Relaxed structures from a DFT study of interstitial H near the interface of amorphous HfO2 on amorphous InGaZnO4

They can include metastable forms and reference structures, such as a clean host or a free molecule. Learned potentials proposed many of the starting structures, and made any amorphous part.

A periodic cell (Ga20HHf40In20O160Zn20, net moment 1 μB), relaxed in HSE06:
261
Lattice="11 0 0 0 11 0 0 0 26.3517" pbc="T T T"
O 7.866 1.068 0.044
O 6.046 8.424 0.099
In 1.708 9.334 0.236
O 4.353 5.739 0.414
O 5.164 0.104 0.463
Ga 0.869 4.347 0.72
O 3.424 8.296 0.652
In 9.52 2.171 0.884
O 10.387 5.621 0.875
Zn 5.226 2.041 0.998
O 0.195 7.988 1.117
O 7.656 9.802 1.507
Zn 6.972 7.511 1.588
O 7.184 5.442 1.676
In 4.834 9.584 1.806
O 0.743 10.311 1.848
In 1.88 1.058 1.917
In 9.7 9.562 1.867
O 0.778 2.867 1.994
O 1.841 5.391 1.977
Zn 7.269 0.61 2.068
O 3.647 2.171 2.2
Ga 8.998 5.534 2.22
In 3.631 6.619 2.182
O 8.782 7.473 2.299
O 6.613 2.441 2.352
Ga 0.651 6.79 2.463
O 9.252 0.902 2.647
O 9.241 3.69 2.62
O 5.34 7.77 2.764
O 3.207 10.463 2.814
Zn 2.96 3.797 2.921
Zn 6.19 4.235 2.907
O 1.988 7.845 3.115
O 5.859 10.859 3.396
O 4.504 4.938 3.462
O 10.46 5.952 3.627
Ga 1.643 9.634 3.57
Zn 4.245 0.95 3.702
Zn 8.165 2.475 3.827
In 0.111 3.877 3.786
O 10.296 9.315 3.924
O 1.224 0.619 4.084
O 7.648 6.015 4.491
In 9.107 7.622 4.516
In 10.199 0.393 4.59
O 1.998 4.041 4.6
In 5.778 7.196 4.724
Ga 6.842 10.394 4.852
O 6.789 3.294 5.017
O 3.68 6.867 4.994
O 7.27 8.659 4.983
O 8.187 0.68 5.231
O 10.216 2.664 5.183
O 3.755 1.717 5.394
O 2.084 9.464 5.432
In 3.637 4.862 5.573
Ga 7.267 4.846 5.856
In 2.03 0.638 6.071
Zn 5.453 2.177 6.054
Ga 3.018 8.065 6.166
O 6.003 0.112 6.344
O 5.65 5.639 6.316
O 9.924 7.534 6.459
O 10.981 10.773 6.499
Zn 0.381 8.832 6.748
O 4.755 8.525 6.764
Ga 10.642 3.095 6.927
Ga 7.777 1 7.083
O 8.349 4.933 7.342
O 0.095 4.805 7.413
O 1.822 7.503 7.427
Ga 4.898 10.195 7.499
O 1.008 1.954 7.595
O 3.283 4.54 7.618
Ga 9.776 6.125 7.587
O 6.49 2.259 7.708
Zn 5.618 7.02 7.717
O 3.165 10.806 7.729
O 9.22 2.194 7.763
Zn 1.745 5.675 8.098
O 8.5 10.642 8.1
In 10.426 0.445 8.446
O 7.25 7.319 8.697
In 7.765 3.538 8.868
O 0.614 9.615 8.883
Zn 2.174 2.368 9.016
O 5.778 10.447 9.073
Ga 4.246 4.607 9.277
O 4.572 6.514 9.272
O 10.315 6.698 9.332
In 7.607 9.233 9.282
Ga 2.396 10.078 9.257
Zn 5.581 1.438 9.456
O 3.997 2.726 9.562
O 6.12 4.521 10.033
O 3.646 8.987 10.03
O 2.478 5.504 10.142
Ga 10.94 8.345 10.057
O 2.122 0.532 10.321
O 7.255 2.054 10.312
O 9.217 4.027 10.279
O 10.134 0.983 10.487
In 6.373 6.634 10.545
Ga 3.221 7.224 10.556
O 9.311 9.013 10.604
O 1.448 2.969 10.785
Ga 9.67 5.724 10.791
O 1.419 7.938 11.11
O 6.517 8.79 11.095
Ga 4.976 9.895 11.092
O 5.089 0.729 11.31
In 8.254 0.693 11.459
In 10.489 2.891 11.456
In 3.398 1.86 11.553
O 8.194 6.382 11.628
Zn 0.743 0.277 11.664
Ga 1.857 4.563 11.676
Zn 6.718 3.317 11.768
O 0.021 5.097 11.882
O 4.582 6.777 11.916
O 3.584 3.925 12.134
In 8.63 8.419 12.532
O 0.119 9.796 12.654
O 4.298 9.483 12.778
Ga 4.511 5.253 12.911
O 7.713 2.098 13.005
Ga 0.994 8.201 12.987
O 10.745 1.576 13.068
O 8.152 10.462 13.064
O 2.517 0.952 13.211
O 6.203 4.541 13.209
O 10.368 7.291 13.324
O 1.985 6.552 13.421
O 1.276 3.848 13.547
Zn 5.535 8.27 13.481
H 8.944 3.577 13.658
Zn 7.718 5.819 13.756
O 7.249 7.654 13.831
Zn 10.11 10.768 13.939
O 9.265 4.435 13.994
Hf 0.229 5.548 14.089
Zn 3.241 10.291 14.114
Hf 1.345 2.058 14.431
Hf 7.323 0.986 14.694
O 4.233 5.473 14.738
O 1.829 8.768 14.679
O 5.566 2.246 15.147
Hf 2.952 7.083 15.264
O 4.676 8.155 15.302
Hf 5.649 4.222 15.442
O 0.566 0.268 15.464
O 8.861 10.901 15.46
O 7.317 5.209 15.721
O 5.962 10.797 15.723
O 8.349 2.369 15.775
O 2.792 2.522 15.832
O 1.612 5.589 15.818
O 10.166 5.914 15.836
O 0.029 2.773 15.892
O 3.226 10.695 16.011
Hf 9.125 4.234 16.273
Hf 4.438 1.202 16.549
Hf 9.951 1.138 16.592
Hf 1.273 9.712 16.687
Hf 5.791 8.996 16.765
O 7.473 8.026 16.945
O 2.343 7.822 17.105
O 10.747 8.214 17.097
O 5.355 4.31 17.367
Hf 0.54 6.368 17.409
Hf 1.72 3.324 17.451
O 10.831 4.303 17.655
O 10.458 10.577 17.806
O 5.046 7.396 17.915
O 5.803 1.465 18.031
O 8.266 4.603 18.019
Hf 9.009 8.742 18.134
O 3.428 2.277 18.25
Hf 6.711 6.099 18.174
O 9.302 1.958 18.319
O 2.212 10.245 18.326
O 2.054 5.132 18.524
O 5.048 9.926 18.477
O 0.992 1.952 18.622
O 7.929 10.389 18.556
Hf 3.506 8.493 19.013
Hf 5.178 3.2 19.155
O 8.104 7.175 19.208
Hf 9.812 3.744 19.34
O 10.563 6.121 19.308
Hf 6.283 0.248 19.734
Hf 9.653 0.38 19.652
Hf 2.518 0.824 19.677
O 5.817 5.287 19.725
O 1.642 7.767 19.681
O 9.959 8.984 19.956
O 6.802 2.49 20.163
O 4.52 1.265 20.353
Hf 1.355 5.764 20.352
O 0.514 0.16 20.603
O 8.631 4.75 20.573
O 2.972 9.918 20.595
O 0.407 4.022 20.717
O 4.234 7.595 20.653
O 9.697 2.164 20.766
O 4.144 3.823 20.792
O 8.076 0.168 20.911
Hf 9.235 6.668 20.922
Hf 0.774 9.114 21.033
O 2.248 1.992 21.365
O 5.962 9.918 21.421
Hf 4.646 5.72 21.6
Hf 7.467 3.544 21.74
O 0.141 7.027 21.729
Hf 0.368 2.224 21.881
O 7.897 7.83 21.855
O 2.517 5.925 21.967
Hf 4.166 9.222 22.245
Hf 4.093 2.325 22.316
O 6.49 5.216 22.293
Hf 7.881 9.779 22.385
O 2.062 8.682 22.588
O 10.054 9.562 22.558
O 4.013 0.221 22.831
O 6.12 2.418 22.876
O 8.942 5.667 22.868
O 5.071 7.392 23.078
O 8.657 2.924 23.249
O 4.125 4.287 23.205
Hf 1.517 6.959 23.439
O 0.595 0.816 23.451
O 0.366 3.388 23.521
Hf 7.236 6.736 23.561
O 8.493 0.116 24.002
O 7.235 8.771 24.102
O 3.232 2.109 24.281
Hf 9.67 4.427 24.344
Hf 10.377 10.419 24.368
O 3.95 9.271 24.488
O 6.1 0.316 24.568
Hf 7.277 2.006 24.582
O 0.08 6.028 24.585
O 2.945 6.351 24.679
Hf 4.104 0.241 24.862
O 5.879 5.857 24.882
O 0.605 8.637 24.884
Hf 1.181 2.065 25.005
Hf 3.982 4.37 25.169
O 8.481 6.355 25.259
Hf 4.567 7.436 25.313
O 8.225 3.609 25.605
O 5.545 3.083 25.721
Hf 7.268 10.036 25.778
O 10.768 0.813 25.906
O 10.727 3.349 25.934
Hf 10.148 7.282 25.86
O 9.291 9.249 25.876
O 2.24 3.702 25.988
O 2.358 0.391 26.108
Zn 6.849 4.843 26.233

A periodic cell (Ga40HHf80In40O320Zn40, charge +1), relaxed in HSE06:
521
Lattice="11 11 0 -11 11 0 0 0 26.3517" pbc="T T T"
O -4.941 8.417 0.105
O 6.052 8.428 0.113
O -3.116 12.064 0.058
O 7.887 12.072 0.057
In -9.281 9.328 0.241
In 1.713 9.334 0.239
O 4.364 5.739 0.429
O 4.369 16.73 0.422
O -5.815 11.095 0.478
O 5.178 11.106 0.476
Ga 0.873 4.339 0.718
O -7.565 8.289 0.66
O 3.428 8.296 0.659
Ga 0.881 15.339 0.722
In -1.444 2.142 0.895
O -0.599 5.621 0.885
In -1.458 13.156 0.888
O -0.592 16.619 0.885
Zn -5.768 13.033 0.997
Zn 5.23 13.04 1.003
O 0.19 7.988 1.124
O 0.202 18.982 1.124
O -3.328 9.79 1.515
O 7.675 9.796 1.514
Zn -4.021 7.493 1.582
Zn 6.977 7.497 1.585
O -3.808 5.426 1.679
O -3.804 16.433 1.667
In -6.153 9.571 1.812
In 4.842 9.577 1.805
In -1.293 9.541 1.872
O -10.248 10.301 1.865
O 0.745 10.309 1.859
In -9.107 12.044 1.917
In 1.892 12.051 1.912
In -1.289 20.538 1.87
O 0.779 2.85 1.993
O 1.847 5.378 1.98
O 0.782 13.856 1.999
O 1.854 16.375 1.988
Zn -3.728 11.6 2.065
Zn 7.274 11.605 2.061
Ga -1.993 5.517 2.219
In 3.629 6.622 2.183
O -7.346 13.159 2.206
O 3.652 13.165 2.213
Ga -1.991 16.524 2.218
In 3.638 17.615 2.178
O -2.222 7.451 2.323
O -2.217 18.457 2.312
O -4.394 13.431 2.373
O 6.605 13.427 2.38
Ga 0.647 6.774 2.458
Ga 0.657 17.776 2.464
O -1.754 3.679 2.627
O -1.752 14.686 2.624
O -1.754 11.913 2.673
O 9.253 11.904 2.67
O -5.648 7.753 2.769
O 5.347 7.759 2.77
O -7.779 10.451 2.824
O 3.212 10.455 2.82
Zn 2.957 3.791 2.897
Zn 2.966 14.794 2.92
Zn -4.815 15.234 2.869
Zn 6.192 15.227 2.9
O 1.981 7.835 3.114
O 1.995 18.831 3.119
O -5.127 10.848 3.408
O 5.865 10.845 3.396
O 4.51 4.913 3.465
O 4.515 15.923 3.482
O -0.532 5.936 3.635
Ga -9.342 9.623 3.573
Ga 1.646 9.626 3.566
O -0.528 16.939 3.635
Zn -6.744 11.942 3.705
Zn 4.254 11.94 3.705
In 0.111 3.858 3.786
Zn -2.841 13.468 3.818
Zn 8.163 13.461 3.83
In 0.116 14.864 3.788
O -0.712 9.305 3.934
O -0.714 20.301 3.931
O -9.766 11.608 4.101
O 1.224 11.611 4.097
O -3.34 5.983 4.541
In -1.893 7.602 4.519
O -3.345 16.992 4.499
In -1.891 18.604 4.52
O 2.001 4.016 4.587
In -0.802 11.382 4.596
In 10.203 11.376 4.591
O 2.005 15.029 4.605
In -5.207 7.163 4.721
In 5.783 7.177 4.725
Ga 6.848 10.371 4.846
Ga -4.151 10.373 4.863
O 3.678 6.851 4.967
O -3.729 8.635 4.992
O 7.27 8.636 4.994
O 6.801 14.263 5.049
O 3.695 17.862 4.988
O -4.188 14.255 5.054
O -0.777 2.645 5.189
O 8.188 11.652 5.243
O -0.773 13.657 5.193
O -2.803 11.646 5.26
O -8.923 9.445 5.435
O 2.077 9.447 5.428
O -7.233 12.698 5.404
O 3.757 12.698 5.405
In 3.635 4.848 5.545
In 3.63 15.865 5.572
Ga -3.738 4.81 5.901
Ga -3.729 15.826 5.862
Ga 3 8.033 6.145
In -8.965 11.624 6.087
In 2.029 11.617 6.073
Zn -5.536 13.149 6.061
Zn 5.458 13.148 6.061
Ga -7.972 8.056 6.161
O -5.358 5.611 6.324
O 5.988 11.081 6.332
O -5.353 16.616 6.298
O -4.991 11.09 6.356
O -1.087 7.51 6.466
O -0.022 10.753 6.509
O -1.075 18.505 6.463
O -0.028 21.748 6.495
Zn 0.374 8.81 6.748
O -6.237 8.511 6.761
O 4.737 8.482 6.754
Zn 0.389 19.8 6.753
Ga -0.346 3.051 6.933
Ga -0.36 14.078 6.937
Ga -3.228 11.982 7.099
Ga 7.756 11.964 7.084
O 0.068 4.768 7.426
O -2.67 4.899 7.409
O 1.8 7.463 7.397
O 0.098 15.781 7.439
O -2.651 15.909 7.354
O 1.836 18.459 7.406
Ga -6.106 10.177 7.508
Ga 4.884 10.155 7.478
O 1.014 1.924 7.597
O 3.288 4.541 7.566
Ga -1.241 6.099 7.586
O 1.007 12.934 7.599
O 3.293 15.511 7.606
Ga -1.221 17.1 7.595
Zn -5.385 7.006 7.709
Zn 5.557 6.962 7.724
O -7.85 10.744 7.717
O 3.154 10.767 7.72
O -4.517 13.238 7.726
O 6.494 13.233 7.711
O -1.786 2.167 7.763
O -1.781 13.176 7.769
Zn 1.732 5.63 8.078
O -2.5 10.64 8.134
O 8.461 10.59 8.085
Zn 1.758 16.649 8.111
In 10.401 11.386 8.428
In -0.568 11.428 8.453
O -3.759 7.326 8.683
O 7.187 7.263 8.703
O 0.608 20.553 8.84
In -3.169 3.449 8.924
O 0.603 9.585 8.881
In -3.246 14.513 8.882
O 5.757 10.396 9.05
Zn 2.175 13.343 9.021
O -5.226 10.451 9.073
Zn 2.024 2.262 9.168
Ga 4.176 4.552 9.262
O -6.419 6.479 9.256
O 4.507 6.454 9.269
O -0.729 6.655 9.334
In -3.408 9.231 9.287
In 7.563 9.177 9.258
Ga -8.618 10.017 9.257
Ga 2.387 10.049 9.257
Ga 4.28 15.579 9.255
O -0.723 17.701 9.334
Zn 5.555 12.382 9.445
Zn -5.461 12.44 9.474
O 4.005 13.711 9.547
O -7.071 13.701 9.559
O 3.607 8.934 10.032
O -7.331 8.951 10.005
O -4.908 15.475 10.018
O 6.151 15.507 9.994
O 2.398 5.408 10.105
Ga -0.086 8.315 10.056
O 2.475 16.495 10.126
Ga -0.083 19.35 10.068
O -8.854 11.465 10.31
O 2.126 11.539 10.276
O -3.751 13.014 10.319
O 7.208 12.964 10.294
O -1.799 15.02 10.283
O 10.108 11.878 10.397
In -4.619 6.631 10.532
O -0.845 12.014 10.477
Ga 3.228 18.202 10.541
O -1.997 3.955 10.641
In 6.309 6.589 10.557
Ga 3.151 7.15 10.55
O -1.688 9.04 10.594
O -1.735 19.987 10.591
Ga -1.358 5.675 10.792
O 1.462 13.976 10.783
Ga -1.364 16.727 10.788
O 1.343 2.762 10.939
O 1.385 7.895 11.098
O -4.485 8.807 11.088
O 6.482 8.751 11.079
Ga 4.933 9.837 11.1
Ga -6.04 9.893 11.095
O 1.42 18.931 11.071
O -5.945 11.729 11.312
O 5.04 11.668 11.285
In 8.351 11.674 11.383
In -2.683 11.741 11.485
In 3.419 12.873 11.543
In -0.491 13.932 11.463
Ga 1.699 4.411 11.617
O -2.796 6.452 11.6
Zn -10.364 11.53 11.58
In -7.645 12.848 11.58
O -2.849 17.363 11.622
Zn 0.788 11.334 11.665
Zn 6.865 14.389 11.696
Ga 1.871 15.577 11.678
Zn -4.328 14.297 11.768
O 0.009 5.197 11.916
O 4.523 6.739 11.882
O -6.399 6.76 11.883
O 0.015 16.114 11.853
O 3.603 14.929 12.113
O 3.454 3.922 12.18
In -1.095 3.225 12.492
In -2.372 8.433 12.533
In -2.414 19.429 12.52
O 0.184 9.844 12.632
O 0.183 20.866 12.567
O 4.264 9.448 12.794
O -6.71 9.453 12.773
Ga 4.406 5.246 12.919
O 7.951 13.157 12.906
Ga 4.567 16.236 12.88
Ga 1.009 19.257 12.944
Ga 1.026 8.247 12.995
O -2.82 10.476 13.04
O 8.063 10.487 13.002
O -3.286 13.12 13.007
O -0.257 12.606 13.055
O -0.24 1.506 13.181
O 2.509 11.969 13.184
O -4.876 15.535 13.173
O 6.262 15.537 13.167
O -8.395 11.986 13.307
O -0.63 18.342 13.271
O -0.625 7.409 13.386
O 1.983 17.58 13.382
O 2.012 6.644 13.467
Zn -5.454 8.263 13.483
Zn 5.537 8.3 13.528
O 1.279 14.88 13.516
O 1.111 3.85 13.611
H -2.043 14.581 13.645
Zn -3.328 16.791 13.709
Zn -3.2 5.819 13.768
O -3.746 7.645 13.827
O 7.237 7.642 13.825
Zn -0.839 10.766 13.942
O -1.615 4.58 14.01
Zn 10.222 10.693 13.959
O -1.725 15.45 13.957
Zn -7.738 10.288 14.125
Zn 3.242 10.323 14.125
Hf 0.226 16.592 14.056
Hf 0.228 5.674 14.162
Hf 1.365 13.095 14.425
Hf 1.399 2.059 14.485
Hf 7.394 11.964 14.623
O 1.842 8.833 14.724
Hf -3.657 12 14.702
O 4.269 16.485 14.697
O 1.834 19.779 14.664
O 4.231 5.511 14.751
O 5.626 13.25 15.065
O -5.411 13.254 15.159
Hf 2.965 18.09 15.23
Hf 2.977 7.135 15.291
O -6.312 8.164 15.3
O 4.708 8.202 15.34
O -2.102 10.917 15.439
O 8.912 10.864 15.394
Hf -5.368 15.233 15.443
Hf 5.687 15.227 15.405
O -10.385 11.264 15.498
O 0.602 11.302 15.459
O -3.651 5.206 15.712
O -5.004 10.803 15.728
O 6.049 10.821 15.713
O 8.396 13.341 15.73
O -3.68 16.184 15.662
O 1.637 5.651 15.845
O -2.624 13.379 15.771
O 2.825 13.565 15.8
O 1.623 16.609 15.782
O -0.821 16.935 15.807
O -0.81 5.983 15.933
O -8.168 13.565 15.867
O 0.051 13.798 15.871
O 0.06 2.747 15.951
O -7.738 10.692 16.033
O 3.29 10.751 16.015
Hf -1.818 4.238 16.219
Hf -1.866 15.258 16.247
Hf 4.499 12.249 16.515
Hf -1.039 1.118 16.58
Hf -6.534 12.204 16.563
Hf -1.022 12.163 16.584
Hf -9.695 9.705 16.705
Hf 1.288 9.738 16.699
Hf -5.188 8.994 16.765
Hf 5.839 9.032 16.792
O -3.5 8.031 16.939
O 7.501 8.021 16.948
O 2.379 7.861 17.137
O -0.209 8.252 17.128
O 2.371 18.819 17.09
O -0.229 19.213 17.097
O 5.37 15.27 17.325
Hf 1.75 14.337 17.439
O -5.62 15.322 17.378
Hf 0.564 17.37 17.391
Hf 1.738 3.328 17.496
Hf 0.58 6.4 17.456
O -0.15 15.317 17.635
O -0.131 4.316 17.665
O -0.52 10.606 17.8
O 10.474 10.568 17.809
O -5.92 7.392 17.911
O 5.075 7.413 17.927
O -2.699 4.584 17.983
O -5.172 12.468 18.043
O 5.832 12.463 18.026
O -2.717 15.634 17.992
Hf -4.24 6.09 18.149
Hf -1.969 8.75 18.136
Hf -1.966 19.734 18.141
O 3.456 13.287 18.229
Hf -4.286 17.114 18.197
O -1.677 1.943 18.308
O -8.768 10.242 18.345
O 2.245 10.262 18.33
O -1.679 12.976 18.31
O -7.548 13.263 18.271
O -5.928 9.924 18.482
O 5.082 9.927 18.506
O 7.945 10.38 18.547
O 2.075 16.139 18.508
O 2.087 5.132 18.557
O -3.049 10.397 18.556
O 1.019 12.965 18.606
O 1.015 1.969 18.686
Hf -7.46 8.486 19.013
Hf 3.524 8.504 19.019
Hf 5.207 14.201 19.142
O -2.87 7.171 19.2
Hf -5.803 14.203 19.166
O -2.886 18.185 19.224
Hf -1.176 3.734 19.318
O -0.418 6.127 19.326
Hf -1.17 14.762 19.324
O -0.419 17.125 19.3
Hf -1.331 11.394 19.646
O -5.154 5.27 19.689
O 1.654 7.766 19.688
Hf -4.695 11.249 19.74
Hf 6.305 11.249 19.738
Hf 9.678 11.376 19.651
Hf -8.455 11.822 19.697
Hf 2.543 11.838 19.666
O -5.175 16.295 19.742
O 1.671 18.766 19.678
O -1.023 9.004 19.955
O -1.016 19.97 19.964
O -4.177 13.501 20.171
O 6.824 13.481 20.165
O 4.539 12.269 20.348
Hf 1.374 16.765 20.341
Hf 1.369 5.76 20.377
O -6.453 12.264 20.372
O -2.359 4.742 20.554
O -6.737 7.586 20.65
O -8 9.909 20.606
O 2.982 9.925 20.602
O -10.467 11.15 20.616
O 0.528 11.175 20.602
O -2.359 15.76 20.557
O 0.411 4.026 20.733
O 4.246 7.6 20.664
O 0.425 15.025 20.707
O -1.287 2.159 20.757
O -1.288 13.18 20.755
O -6.839 14.82 20.805
O 4.169 14.823 20.782
Hf -1.75 6.654 20.922
O -2.904 11.172 20.915
O 8.102 11.152 20.909
Hf -1.746 17.675 20.921
Hf 0.79 9.124 21.034
Hf 0.801 20.108 21.032
O -5.015 9.912 21.425
O 5.98 9.923 21.435
O -8.731 12.986 21.388
O 2.266 13 21.364
Hf 4.66 5.722 21.609
Hf 4.666 16.711 21.586
Hf -3.506 3.538 21.736
O 0.152 7.029 21.742
Hf -3.502 14.551 21.743
O 0.164 18.022 21.727
Hf 0.382 2.225 21.878
O -3.081 7.824 21.857
Hf 0.384 13.227 21.873
O -3.085 18.826 21.867
O 2.535 5.926 21.986
O 2.538 16.918 21.959
Hf -6.811 9.218 22.25
Hf 4.179 9.224 22.246
O -4.493 5.214 22.279
Hf -6.883 13.324 22.328
Hf 4.113 13.325 22.311
O -4.496 16.214 22.303
Hf -3.099 9.774 22.381
Hf 7.894 9.775 22.391
O 2.074 8.687 22.594
O -0.929 9.564 22.564
O 2.083 19.673 22.593
O -0.934 20.552 22.57
O -6.963 11.216 22.842
O 4.03 11.227 22.836
O -2.052 5.646 22.864
O -4.851 13.421 22.886
O 6.144 13.419 22.882
O -2.045 16.651 22.864
O -5.912 7.387 23.082
O 5.083 7.392 23.088
O -2.309 2.902 23.237
O 4.141 4.284 23.219
O -2.307 13.91 23.243
O 4.142 15.282 23.2
Hf 1.53 6.965 23.446
Hf 1.539 17.946 23.432
O 0.606 0.812 23.458
O 0.388 3.382 23.528
O 0.607 11.818 23.452
O 0.391 14.389 23.521
Hf -3.755 6.732 23.558
Hf -3.748 17.731 23.565
O -2.494 11.119 24.007
O 8.508 11.114 24.013
O -3.751 8.771 24.102
O 7.248 8.767 24.114
Hf -1.315 4.417 24.335
O -7.752 13.101 24.296
O 3.249 13.114 24.288
Hf -1.31 15.42 24.338
Hf -0.607 10.42 24.369
Hf 10.396 10.411 24.369
O -7.034 9.264 24.497
O 3.964 9.274 24.495
O 0.092 6.023 24.586
O -4.884 11.315 24.583
O 6.117 11.315 24.581
Hf -3.69 12.993 24.574
Hf 7.308 12.997 24.574
O 0.099 17.023 24.583
O 2.956 6.354 24.694
O 2.962 17.339 24.682
O -5.11 5.85 24.882
O 0.617 8.637 24.89
Hf -6.88 11.233 24.869
Hf 4.121 11.244 24.865
O -5.109 16.862 24.893
O 0.622 19.634 24.891
Hf 1.196 2.061 25.005
Hf 1.197 13.067 25.001
Hf 3.993 4.37 25.18
Hf 3.993 15.36 25.164
O -2.508 6.365 25.256
Hf -6.42 7.427 25.312
Hf 4.579 7.437 25.312
O -2.499 17.351 25.259
O -2.773 3.616 25.579
O -2.761 14.602 25.593
O -5.444 14.091 25.741
O 5.554 14.085 25.737
Hf -3.717 10.028 25.781
Hf 7.286 10.031 25.783
O -0.206 0.803 25.921
O -0.269 3.342 25.938
Hf -0.842 7.279 25.853
O -1.696 9.249 25.878
O -0.211 11.81 25.914
O -0.261 14.345 25.937
Hf -0.832 18.276 25.855
O -1.693 20.243 25.883
O 2.25 3.696 25.997
O 2.254 14.696 25.997
O -8.621 11.378 26.124
O 2.375 11.387 26.118
Zn -4.154 4.823 26.232
Zn -4.141 15.823 26.223
